Relaxed structures from a DFT study of the intrinsic stacking fault on (111) in a random zinc-blende Al0.25In0.75As alloy

They can include metastable forms and reference structures, such as a clean host or a free molecule. Learned potentials proposed many of the starting structures, and made any amorphous part.

The alloy (18 Al, 72 As and 54 In atoms), relaxed in r2SCAN:
144
Lattice="12.7205 -7.3442 0 0 14.6884 0 -2.1201 1.224 20.7951" pbc="T T T"
In 12.654 -4.897 0.413
Al 10.57 -1.257 0.429
In 2.086 -1.191 0.366
In 4.229 2.434 0.392
Al 10.605 6.183 0.409
In -0.044 9.8 0.44
Al 8.505 -4.873 0.452
In 6.404 -1.284 0.457
In 8.485 2.46 0.51
In 2.089 6.095 0.46
In 6.405 6.146 0.498
In 4.325 9.775 0.532
As 10.596 -1.207 2.908
As 10.584 6.132 2.896
As 8.364 9.848 2.939
As 2.126 -1.206 3.005
As 4.353 2.498 3.044
As 6.341 -1.376 3.102
As 0.02 2.499 3.057
As 6.261 6.051 3.147
As 2.248 6.213 3.104
As -0.003 9.802 3.061
As 8.328 2.489 3.154
As 4.39 9.697 3.196
In 8.45 7.363 3.843
In 10.534 -3.656 3.886
In 4.256 0.017 3.915
In 2.195 3.716 3.938
Al 6.319 3.702 3.938
In 10.558 3.679 3.919
In 0 7.328 3.92
In 2.179 11.001 3.899
Al 6.388 10.982 3.915
In -0.027 14.699 3.898
In 8.465 -0.042 3.952
Al 4.294 7.321 3.957
As 6.504 -3.614 6.397
As 6.257 3.719 6.426
As 4.268 7.235 6.444
As 10.491 -3.613 6.537
As 4.228 0.026 6.534
As 8.524 7.332 6.471
As 2.126 11.013 6.523
As -0.038 14.699 6.528
As 8.58 -0.087 6.607
As 10.58 3.511 6.556
As 2.208 3.766 6.568
As -0.113 7.385 6.556
In 4.305 -2.463 7.328
Al 4.268 4.905 7.326
In 2.133 8.52 7.346
In 6.392 8.589 7.333
Al 8.48 -2.457 7.377
In 6.4 1.237 7.353
Al 10.58 1.167 7.373
In 2.091 1.275 7.424
In -0.029 4.897 7.399
In 8.465 4.864 7.354
In -0.041 12.218 7.427
In 10.574 -6.077 7.477
As 10.606 1.152 9.843
As 4.306 4.907 9.807
As 8.444 -2.593 9.869
As 4.199 -2.422 9.951
As 6.361 1.228 9.981
As -0.006 4.736 10.025
As 8.624 4.979 9.99
As 2.155 8.556 9.977
As 6.517 8.66 9.982
As 10.574 -6.103 10.141
As 1.948 1.322 10.058
As -0.122 12.319 10.059
In 10.564 -1.317 10.804
In 4.198 2.464 10.837
In 8.53 2.471 10.797
In 2.144 6.058 10.805
In 6.417 6.157 10.792
In -0.026 9.784 10.812
In 4.308 9.806 10.847
Al 8.522 -4.866 10.859
In 6.361 -1.26 10.865
In 2.075 -1.17 10.88
Al -0.095 2.435 10.894
Al 10.601 6.189 10.855
As 10.613 6.145 13.324
As 8.469 -4.712 13.368
As 8.503 2.397 13.416
As -0.159 2.53 13.368
As 2.168 6.084 13.437
As 6.391 6.114 13.418
As 0.028 9.755 13.442
As 10.56 -1.367 13.454
As 6.214 -1.28 13.522
As 2.194 -1.129 13.513
As 4.211 2.319 13.481
As 4.389 9.867 13.474
In 8.508 7.453 14.241
Al 10.557 -3.686 14.298
Al 6.399 -3.636 14.269
In 8.43 -0.076 14.293
Al 4.225 -0.008 14.333
In -0.018 0.071 14.322
In 2.061 3.61 14.333
In 6.357 3.629 14.288
In 10.612 3.687 14.294
In -0.017 7.263 14.308
In 4.283 7.378 14.307
In 2.175 11.041 14.285
As 6.387 -3.661 16.739
As 10.687 -3.742 16.826
As 4.095 0.084 16.823
As 8.452 -0.019 16.904
As 6.375 3.688 16.909
As 10.619 3.668 16.925
As -0.005 7.15 16.946
As 4.294 7.346 16.925
As 8.637 7.455 16.886
As 2.108 10.997 16.899
As -0.017 0.143 16.981
As 1.989 3.591 16.979
In 4.259 -2.424 17.709
Al 2.079 1.236 17.745
Al -0.038 4.804 17.741
In 4.185 4.861 17.744
Al 10.633 -6.064 17.75
In 8.516 -2.494 17.762
In 6.305 1.213 17.791
In 10.608 1.171 17.795
In 8.5 4.972 17.79
In 2.106 8.517 17.771
In 6.437 8.612 17.807
In 0.017 12.304 17.785
As 2.164 1.184 20.232
As -0.047 4.866 20.232
As 10.479 8.543 20.246
As 8.357 -2.389 20.426
As 6.461 1.189 20.434
As 10.467 1.155 20.432
As 4.255 4.913 20.364
As 8.451 5.063 20.431
As 2.119 8.553 20.394
As 4.376 12.149 20.357
As 0.039 12.204 20.415
As 6.474 8.673 20.474

The alloy (18 Al, 72 As and 54 In atoms), relaxed in r2SCAN:
144
Lattice="12.7205 -7.3442 0 0 14.6884 0 0 -2.4481 20.7945" pbc="T T T"
Al 12.708 -4.929 0.379
In 2.042 -1.175 0.398
In 6.366 -1.214 0.445
In 4.187 2.437 0.413
In 2.07 6.08 0.404
Al 10.64 6.16 0.422
In 4.22 9.799 0.428
In 8.555 -4.952 0.476
In 10.609 -1.222 0.485
In 8.518 2.471 0.503
Al 12.703 2.493 0.463
In 6.438 6.092 0.543
As 12.689 2.442 2.938
As 0.01 2.465 2.867
As 10.502 6.183 2.918
As 2.134 -1.156 3.046
As 2.115 6.11 3.033
As 8.479 -5.048 3.116
As 6.469 -1.165 3.083
As 10.441 -1.191 3.135
As 4.358 2.552 3.068
As 4.253 9.793 3.057
As 8.378 2.377 3.15
As 6.517 6.021 3.203
In 10.561 3.701 3.847
In 12.656 -7.314 3.885
In 6.389 -3.659 3.928
In 10.606 -3.716 3.944
Al 8.445 0.031 3.949
In 12.676 -0.021 3.916
In 4.303 0.064 3.936
In 2.119 3.649 3.918
Al 6.406 3.645 3.948
In 4.294 7.302 3.909
Al 8.523 7.307 3.911
In 2.089 11.035 3.887
As 8.384 0.046 6.434
As 6.384 3.558 6.438
As 8.628 7.398 6.395
As 12.608 -7.28 6.534
As 6.355 -3.648 6.544
As 10.638 3.664 6.475
As 4.246 7.329 6.531
As 2.082 11.034 6.522
As 10.708 -3.761 6.603
As 12.704 -0.168 6.553
As 4.327 0.097 6.566
As 2.007 3.709 6.554
Al 6.389 1.232 7.326
In 8.504 4.916 7.336
In 6.426 8.548 7.328
Al 10.599 -6.128 7.38
Al 12.704 -2.507 7.377
In 4.213 -2.397 7.421
In 8.528 -2.438 7.355
In 2.09 1.224 7.401
In 10.593 1.193 7.351
In 4.253 4.839 7.353
In 2.08 8.548 7.417
In 12.692 4.944 7.471
As 6.424 1.24 9.807
As 0.006 4.827 9.846
As 10.561 -6.261 9.873
As 8.478 -2.443 9.982
As 2.108 1.065 10.024
As 10.744 1.31 9.986
As 4.275 4.884 9.982
As 8.628 4.996 9.985
As 6.317 8.598 9.953
As 4.071 -2.349 10.055
As 12.691 4.921 10.135
As 1.996 8.648 10.051
In 12.682 -4.985 10.807
In 6.318 -1.202 10.839
In 10.646 -1.201 10.794
In 4.256 2.384 10.804
In 8.539 2.491 10.786
In 2.097 6.113 10.815
Al 0.002 9.867 10.841
In 8.479 -4.929 10.873
Al 2.027 -1.238 10.888
In 6.422 6.142 10.861
Al 10.637 6.151 10.86
In 4.189 9.846 10.879
As 0.02 9.819 13.306
As 10.617 -1.282 13.412
As 1.97 -1.15 13.36
As 4.279 2.405 13.434
As 8.518 2.45 13.412
As 2.152 6.073 13.446
As 10.587 6.298 13.37
As 8.338 -4.951 13.532
As 12.685 -5.042 13.456
As 6.337 -1.348 13.485
As 6.503 6.199 13.49
As 4.308 9.879 13.514
In 10.643 3.773 14.243
Al 12.684 -7.368 14.277
In 10.559 -3.75 14.308
Al 6.338 -3.679 14.322
In 4.181 -0.064 14.339
In 8.484 -0.027 14.289
In 2.102 3.585 14.331
In 6.395 3.698 14.288
In 0.008 7.36 14.257
In 4.285 7.366 14.316
Al 8.519 7.381 14.282
In 2.1 11.085 14.328
As 6.195 -3.578 16.804
As 0.1 -0.083 16.792
As 8.507 7.361 16.757
As 10.582 -3.687 16.923
As 8.507 0.048 16.911
As 6.397 3.662 16.901
As 10.781 3.769 16.891
As 4.209 7.327 16.938
As 0.009 7.351 16.878
As 4.104 -0.073 16.988
As 2.107 3.476 16.976
As 2.092 11.163 16.991
In 10.672 -6.179 17.738
Al 4.183 -2.428 17.747
In 8.411 -2.442 17.727
In 8.556 4.908 17.741
In 6.371 8.612 17.708
Al 2.064 1.119 17.755
In 6.305 1.19 17.758
In 10.647 1.293 17.835
In 4.233 4.833 17.797
In 0.01 4.884 17.799
In 2.095 8.637 17.796
Al 0.031 12.313 17.776
As 4.223 -2.478 20.235
As 1.973 1.136 20.256
As 12.594 4.983 20.293
As 10.718 -6.164 20.394
As 8.495 -2.43 20.351
As 12.699 -2.288 20.436
As 6.36 1.208 20.383
As 4.273 4.847 20.426
As 8.604 4.81 20.382
As 1.997 8.538 20.431
As 6.412 8.544 20.354
As 10.712 1.328 20.497

The alloy (18 Al, 72 As and 54 In atoms), relaxed in r2SCAN:
144
Lattice="12.7205 -7.3442 0 0 14.6884 0 2.1201 1.224 20.7936" pbc="T T T"
Al 12.748 -4.893 0.396
Al 2.1 -1.157 0.373
In 6.304 -1.231 0.417
In 4.124 2.435 0.399
Al 2.087 6.066 0.417
In 4.212 9.804 0.418
In 10.664 -1.3 0.46
In 8.5 2.454 0.472
In 12.727 2.469 0.519
In 6.34 6.135 0.488
In 10.664 6.17 0.464
In 8.556 9.766 0.54
As 12.611 -4.852 2.895
As 2.12 6.116 2.899
As 2.083 13.482 2.867
As 6.35 -1.222 3.046
As 4.241 2.493 3.047
As 4.24 9.805 3.044
As 10.595 -1.386 3.105
As 8.608 2.502 3.106
As 10.505 6.057 3.122
As 6.495 6.233 3.125
As 12.568 2.485 3.161
As 8.627 9.698 3.201
In 12.686 7.367 3.839
Al 10.642 -3.717 3.901
In 4.188 0.008 3.896
In 8.503 0 3.918
In 2.042 3.674 3.89
In 6.422 3.722 3.926
In 4.232 7.334 3.914
In 2.079 11.03 3.9
In 6.415 10.986 3.925
In 12.715 -0.05 3.952
Al 10.575 3.717 3.955
Al 8.547 7.325 3.964
As 10.752 -3.622 6.388
As 10.508 3.728 6.439
As 8.519 7.234 6.449
As 4.198 0.01 6.526
As 8.474 0.018 6.537
As 2.006 3.731 6.537
As 12.766 7.334 6.468
As 2.104 10.859 6.542
As 6.371 11.005 6.543
As 12.824 -0.086 6.608
As 6.447 3.766 6.561
As 4.125 7.387 6.55
In 8.556 -2.47 7.332
Al 8.509 4.904 7.328
In 6.377 8.509 7.348
In 10.637 8.589 7.343
Al 12.718 -2.456 7.378
In 10.642 1.239 7.351
In 6.333 1.272 7.414
In 4.21 4.898 7.39
In 12.715 4.868 7.36
Al 2.101 8.517 7.37
In 4.199 12.217 7.426
In 2.093 1.268 7.479
As 8.546 4.907 9.81
As 2.122 8.501 9.841
As 12.675 -2.591 9.87
As 8.441 -2.424 9.956
As 10.593 1.231 9.981
As 6.186 1.315 10.049
As 4.225 4.738 10.015
As 12.86 4.98 9.994
As 6.394 8.548 9.978
As 10.752 8.664 9.991
As 2.09 1.243 10.14
As 4.114 12.318 10.057
In 8.429 2.464 10.839
In 12.764 2.469 10.8
In 2.076 6.03 10.798
In 6.378 6.048 10.799
In 10.657 6.162 10.802
In 4.218 9.782 10.806
Al 2.118 13.535 10.849
Al 12.76 -4.865 10.862
In 10.598 -1.253 10.874
In 6.314 -1.176 10.878
Al 4.148 2.436 10.881
In 8.54 9.806 10.86
As 2.137 13.488 13.314
As 12.715 -4.707 13.37
As 12.741 2.4 13.421
As 4.095 2.533 13.352
As 2.08 5.979 13.447
As 6.41 6.072 13.429
As 10.643 6.13 13.432
As 4.284 9.747 13.435
As 10.46 -1.265 13.533
As 6.438 -1.138 13.513
As 8.444 2.323 13.486
As 8.626 9.87 13.488
Al 10.639 -3.625 14.264
In 12.681 -0.068 14.316
Al 8.457 -0.002 14.338
In 4.225 0.073 14.297
In 10.589 3.64 14.282
Al 2.093 3.656 14.278
In 4.228 7.254 14.294
In 8.512 7.372 14.306
In 12.773 7.462 14.257
In 2.146 11.025 14.269
In 6.411 11.038 14.321
In 6.297 3.612 14.361
As 10.625 -3.646 16.729
As 8.314 0.095 16.827
As 2.238 3.595 16.797
As 12.706 -0.015 16.935
As 4.218 0.147 16.948
As 10.6 3.701 16.9
As 4.233 7.139 16.929
As 8.501 7.337 16.922
As 12.913 7.469 16.909
As 2.156 11.005 16.893
As 6.328 10.995 16.945
As 6.215 3.6 17.016
In 12.793 -2.52 17.714
In 8.496 -2.413 17.709
In 12.758 4.958 17.735
In 10.666 8.603 17.724
Al 6.284 1.236 17.759
In 10.536 1.22 17.764
Al 2.195 1.305 17.785
Al 4.183 4.818 17.781
In 8.419 4.862 17.784
In 2.158 8.526 17.802
In 6.32 8.501 17.808
In 4.229 12.333 17.798
As 6.245 1.169 20.255
As 2.232 1.331 20.316
As 4.092 4.954 20.298
As 12.841 -2.56 20.359
As 8.536 -2.49 20.357
As 10.622 1.19 20.396
As 8.44 4.874 20.415
As 12.741 4.925 20.358
As 2.234 8.541 20.445
As 6.221 8.493 20.441
As 10.608 8.564 20.356
As 4.213 12.401 20.435

The alloy (18 Al, 72 As and 54 In atoms), relaxed in r2SCAN:
144
Lattice="12.7205 -7.3442 0 0 14.6884 0 0 -2.4481 20.7934" pbc="T T T"
In 2.047 1.208 0.346
Al 10.64 -6.144 0.423
Al 12.717 -2.529 0.389
In 4.21 -2.416 0.391
In 4.189 4.855 0.446
Al 12.687 4.956 0.394
In 8.559 -2.466 0.484
In 6.362 1.233 0.46
In 10.611 1.202 0.467
In 8.513 4.961 0.502
In 2.063 8.566 0.465
In 6.428 8.578 0.456
As 10.477 -6.181 2.916
As 0.013 4.841 2.87
As 12.681 4.907 2.874
As 4.262 -2.418 3.026
As 2.116 1.191 3
As 8.514 -2.289 3.129
As 10.49 1.175 3.11
As 6.494 1.317 3.108
As 4.358 4.779 3.096
As 2.122 8.543 3.09
As 6.495 8.533 3.098
As 8.355 4.987 3.156
In 12.652 -7.347 3.882
In 10.616 -3.711 3.908
In 6.4 -3.649 3.92
In 12.682 -0.075 3.908
In 4.311 0.055 3.925
Al 8.463 0.053 3.945
In 2.119 3.652 3.913
Al 6.403 3.66 3.941
In 10.558 3.701 3.874
In 4.302 7.297 3.906
Al 8.506 7.353 3.898
In 2.088 11.056 3.882
As 8.385 0.054 6.437
As 6.395 3.574 6.439
As 8.621 7.425 6.392
As 12.611 -7.291 6.536
As 6.345 -3.639 6.546
As 10.644 3.66 6.505
As 4.252 7.334 6.535
As 2.078 11.047 6.523
As 10.706 -3.761 6.58
As 12.695 -0.198 6.553
As 4.329 0.109 6.562
As 2.011 3.722 6.556
In 8.527 -2.436 7.346
Al 6.392 1.243 7.321
In 8.511 4.937 7.336
In 6.422 8.562 7.342
Al 10.602 -6.124 7.369
Al 12.699 -2.522 7.388
In 4.208 -2.384 7.423
In 2.088 1.231 7.392
In 10.597 1.183 7.363
In 4.259 4.846 7.359
In 2.071 8.547 7.393
In 12.694 4.943 7.496
As 6.426 1.24 9.801
As 10.563 -6.261 9.865
As 0.002 4.817 9.855
As 8.48 -2.443 9.976
As 2.11 1.066 10.019
As 10.745 1.301 9.998
As 4.276 4.884 9.987
As 8.629 5 9.988
As 1.991 8.647 10.031
As 6.316 8.597 9.963
As 4.069 -2.349 10.056
As 12.692 4.916 10.154
In 12.682 -4.994 10.814
In 6.318 -1.202 10.832
In 10.646 -1.208 10.807
In 4.261 2.382 10.8
In 8.537 2.492 10.784
In 2.094 6.117 10.806
In 8.482 -4.928 10.866
Al 2.028 -1.234 10.892
In 6.421 6.14 10.869
Al 10.638 6.155 10.863
In 4.182 9.844 10.872
Al 0.003 9.858 10.851
As 0.022 9.81 13.318
As 10.618 -1.284 13.426
As 1.969 -1.14 13.365
As 4.29 2.411 13.429
As 8.513 2.454 13.412
As 2.154 6.084 13.437
As 10.589 6.306 13.374
As 12.684 -5.043 13.463
As 8.336 -4.944 13.522
As 6.332 -1.342 13.478
As 6.503 6.205 13.498
As 4.304 9.885 13.506
In 10.642 3.775 14.233
Al 12.685 -7.366 14.295
In 10.555 -3.756 14.315
Al 6.334 -3.674 14.311
In 4.18 -0.054 14.342
In 8.478 -0.028 14.283
In 2.109 3.592 14.301
In 6.397 3.706 14.307
In 0.012 7.35 14.284
In 4.284 7.375 14.317
Al 8.52 7.392 14.277
In 2.101 11.092 14.325
As 8.51 7.369 16.748
As 6.192 -3.582 16.792
As 0.104 -0.093 16.819
As 10.574 -3.715 16.931
As 8.494 0.029 16.904
As 2.121 3.477 16.938
As 6.395 3.668 16.925
As 10.774 3.76 16.878
As 0.015 7.319 16.911
As 4.206 7.335 16.94
As 4.102 -0.066 16.992
As 2.098 11.164 16.986
In 8.406 -2.461 17.722
Al 4.19 -2.421 17.737
In 8.563 4.923 17.73
In 6.374 8.612 17.702
In 10.671 -6.201 17.769
Al 2.07 1.141 17.75
In 6.304 1.186 17.756
In 10.634 1.279 17.798
In 0.017 4.831 17.791
In 4.218 4.845 17.796
In 2.096 8.647 17.794
Al 0.029 12.286 17.774
As 4.234 -2.414 20.214
As 1.998 1.253 20.241
As 8.479 -2.462 20.34
As 12.593 4.842 20.281
As 6.39 8.596 20.342
As 10.716 -6.236 20.431
As 12.703 -2.62 20.423
As 6.384 1.256 20.372
As 10.694 1.273 20.439
As 4.245 4.91 20.419
As 8.621 4.983 20.363
As 1.975 8.635 20.422

The alloy (18 Al, 72 As and 54 In atoms), relaxed in r2SCAN:
144
Lattice="12.7205 -7.3442 0 0 14.6884 0 2.1201 1.224 20.7932" pbc="T T T"
In 2.043 1.214 0.317
Al 12.693 -2.525 0.412
In 6.335 1.221 0.413
In 4.161 4.88 0.419
Al 12.671 4.941 0.437
In 2.064 8.559 0.439
In 4.203 12.258 0.406
In 8.572 -2.502 0.462
In 10.639 1.241 0.485
In 8.561 4.962 0.472
In 6.425 8.566 0.469
Al 10.641 8.566 0.466
As 12.594 -2.514 2.911
As 12.604 4.858 2.941
As 2.088 1.203 2.961
As 6.36 1.231 3.043
As 10.494 8.642 2.984
As 4.255 12.211 3.044
As 8.621 -2.496 3.102
As 10.62 1.389 3.129
As 4.211 4.856 3.059
As 8.616 4.996 3.118
As 2.118 8.528 3.056
As 6.501 8.459 3.114
In 12.649 7.345 3.841
Al 10.633 -3.701 3.856
In 12.696 -0.054 3.946
In 4.215 0.002 3.925
In 8.513 0.017 3.918
In 2.028 3.654 3.913
In 6.429 3.717 3.917
Al 10.605 3.743 3.906
Al 8.561 7.347 3.914
In 2.062 11.007 3.9
In 6.422 10.974 3.914
In 4.267 7.324 3.951
As 10.742 -3.612 6.363
As 10.526 3.733 6.407
As 8.532 7.256 6.417
As 8.47 0.029 6.545
As 12.748 7.323 6.477
As 2.088 10.846 6.548
As 6.367 11.013 6.541
As 12.813 -0.098 6.608
As 4.204 0.025 6.555
As 2.007 3.727 6.56
As 6.46 3.78 6.557
As 4.146 7.395 6.587
In 8.551 -2.462 7.33
In 10.643 1.248 7.345
Al 8.529 4.921 7.297
In 10.635 8.606 7.343
Al 12.708 -2.464 7.377
In 6.34 1.291 7.429
In 4.219 4.898 7.4
In 12.714 4.864 7.378
Al 2.097 8.505 7.372
In 6.399 8.523 7.36
In 4.189 12.217 7.417
In 2.079 1.262 7.485
As 8.551 4.915 9.784
As 2.12 8.496 9.845
As 12.676 -2.592 9.869
As 8.439 -2.419 9.954
As 10.596 1.238 9.976
As 4.232 4.737 10.025
As 12.863 4.977 10.008
As 6.407 8.556 9.987
As 10.75 8.672 9.992
As 2.089 1.241 10.148
As 6.192 1.328 10.06
As 4.114 12.317 10.05
In 8.438 2.478 10.836
In 12.765 2.465 10.808
In 2.079 6.025 10.803
In 6.388 6.053 10.797
In 10.653 6.164 10.79
In 4.218 9.782 10.801
Al 12.758 -4.863 10.866
In 6.31 -1.169 10.873
In 10.599 -1.249 10.864
Al 4.146 2.436 10.891
In 8.545 9.816 10.874
Al 2.123 13.532 10.856
As 2.137 13.478 13.321
As 12.706 -4.712 13.373
As 12.733 2.387 13.427
As 4.089 2.527 13.365
As 6.412 6.079 13.428
As 10.63 6.119 13.417
As 4.277 9.748 13.43
As 10.453 -1.273 13.52
As 6.425 -1.128 13.51
As 8.447 2.33 13.483
As 2.079 5.969 13.456
As 8.62 9.875 13.501
In 12.758 7.449 14.231
Al 10.636 -3.624 14.276
In 12.672 -0.085 14.312
Al 8.458 -0.001 14.32
In 4.214 0.072 14.324
Al 2.084 3.645 14.291
In 10.592 3.638 14.295
In 4.226 7.257 14.294
In 8.519 7.376 14.311
In 2.136 11.014 14.275
In 6.4 11.051 14.312
In 6.298 3.619 14.351
As 10.629 -3.639 16.746
As 8.324 0.098 16.804
As 2.229 3.574 16.814
As 12.695 -0.039 16.928
As 10.61 3.701 16.917
As 4.244 7.154 16.931
As 8.526 7.348 16.929
As 12.892 7.443 16.875
As 2.147 10.987 16.901
As 6.32 11.022 16.935
As 4.21 0.153 16.985
As 6.225 3.614 17.005
In 12.8 -2.53 17.749
In 8.49 -2.402 17.704
Al 6.305 1.248 17.726
Al 4.183 4.82 17.748
In 10.69 8.61 17.741
In 10.54 1.214 17.759
Al 2.142 1.268 17.791
In 8.427 4.872 17.78
In 12.765 4.954 17.759
In 2.137 8.5 17.791
In 6.343 8.529 17.771
In 4.209 12.329 17.804
As 6.335 1.235 20.194
As 4.095 4.935 20.237
As 8.502 -2.431 20.346
As 14.698 8.504 20.311
As 12.847 -2.572 20.403
As 10.621 1.208 20.386
As 8.505 4.945 20.402
As 12.834 4.947 20.387
As 2.095 8.392 20.425
As 6.369 8.596 20.388
As 10.752 8.67 20.377
As 4.082 12.31 20.435

The alloy (18 Al, 72 As and 54 In atoms), relaxed in r2SCAN:
144
Lattice="12.7205 -7.3442 0 0 14.6884 0 -2.1201 1.224 20.7953" pbc="T T T"
In 2.052 1.216 0.326
Al 10.658 -6.135 0.399
In 8.533 -2.503 0.44
In 4.24 -2.432 0.427
In 10.632 1.205 0.411
Al 0 4.825 0.408
In 4.195 4.897 0.444
Al -0.023 12.29 0.412
In 6.342 1.243 0.472
In 8.518 4.932 0.473
In 2.096 8.546 0.5
In 6.383 8.601 0.493
As 0.004 4.857 2.902
As 10.577 8.546 2.876
As 0.003 12.228 2.901
As 2.136 1.239 2.973
As 10.598 1.181 3.035
As 4.38 -2.478 3.074
As 8.355 -2.511 3.074
As 6.367 1.383 3.119
As 8.367 4.846 3.113
As 4.363 4.99 3.097
As 2.252 8.47 3.136
As 6.242 8.655 3.151
In 10.573 -3.697 3.878
In 4.261 0.021 3.914
In 2.177 3.715 3.889
Al 6.33 3.724 3.935
In 10.592 3.653 3.909
In 0.021 7.298 3.916
Al 4.293 7.331 3.947
In 8.439 7.367 3.879
In 2.159 11.011 3.866
Al 6.362 11.01 3.934
In -0.015 14.692 3.857
In 8.454 -0.022 3.976
As 6.479 -3.598 6.42
As 6.267 3.728 6.431
As 4.277 7.243 6.443
As 10.504 -3.623 6.535
As 4.22 0.032 6.541
As 2.204 3.776 6.533
As 8.522 7.338 6.509
As 2.112 11.018 6.504
As -0.037 14.707 6.501
As 8.57 -0.081 6.631
As 10.591 3.498 6.553
As -0.104 7.373 6.56
In 4.278 -2.453 7.345
Al 4.267 4.909 7.309
In 2.136 8.526 7.339
Al 8.48 -2.46 7.368
In 6.39 1.245 7.365
Al 10.586 1.159 7.375
In 2.084 1.289 7.409
In -0.024 4.891 7.409
In 8.479 4.86 7.361
In 6.387 8.602 7.353
In -0.044 12.228 7.416
In 10.584 -6.078 7.487
As 10.605 1.15 9.846
As 4.302 4.91 9.792
As 8.445 -2.596 9.864
As 4.19 -2.417 9.965
As 6.352 1.233 9.991
As 1.945 1.329 10.045
As -0.008 4.738 10.032
As 8.624 4.973 9.997
As 2.158 8.563 9.972
As 6.509 8.667 10
As -0.127 12.324 10.048
As 10.576 -6.103 10.149
In 10.559 -1.318 10.809
In 4.19 2.474 10.837
In 8.528 2.464 10.807
In 2.145 6.062 10.796
In 6.415 6.156 10.785
In -0.025 9.787 10.8
Al 8.522 -4.865 10.865
In 6.363 -1.259 10.863
In 2.064 -1.162 10.875
Al -0.092 2.435 10.897
Al 10.6 6.188 10.858
In 4.3 9.813 10.869
As 10.619 6.138 13.327
As 8.474 -4.714 13.374
As 8.503 2.387 13.428
As -0.15 2.523 13.369
As 2.178 6.079 13.426
As 6.396 6.117 13.413
As 0.034 9.749 13.428
As 10.562 -1.374 13.459
As 6.219 -1.276 13.523
As 2.188 -1.128 13.507
As 4.21 2.33 13.481
As 4.385 9.874 13.497
In 8.516 7.449 14.242
Al 10.568 -3.696 14.297
Al 6.404 -3.63 14.277
In 8.436 -0.083 14.32
Al 4.219 -0.001 14.311
In -0.019 0.068 14.333
In 2.058 3.615 14.346
In 6.36 3.637 14.291
In 10.619 3.676 14.286
In -0.009 7.256 14.289
In 4.285 7.376 14.306
In 2.159 11.047 14.298
As 6.394 -3.647 16.748
As 10.707 -3.762 16.823
As 4.072 0.096 16.79
As 8.453 -0.027 16.938
As 6.37 3.702 16.914
As 10.623 3.653 16.914
As 0.003 7.148 16.923
As 4.281 7.343 16.922
As 8.638 7.45 16.889
As 2.071 11.013 16.917
As -0.024 0.142 16.994
As 1.975 3.602 16.997
In 4.243 -2.409 17.662
Al 2.068 1.244 17.745
In 6.279 1.213 17.747
Al 10.63 -6.076 17.774
In 8.556 -2.516 17.76
In 10.631 1.161 17.789
Al -0.05 4.821 17.758
In 4.174 4.861 17.752
In 8.518 4.962 17.779
In 2.099 8.525 17.759
In 6.429 8.609 17.773
In -0.022 12.317 17.825
As 2.113 1.239 20.224
As 4.255 -2.436 20.292
As -0.115 4.941 20.253
As 10.482 8.502 20.278
As 8.607 -2.553 20.419
As 10.612 1.053 20.421
As 6.349 1.205 20.37
As 4.249 4.929 20.365
As 8.592 4.95 20.414
As 2.131 8.594 20.373
As 6.48 8.666 20.419
As -0.126 12.296 20.462
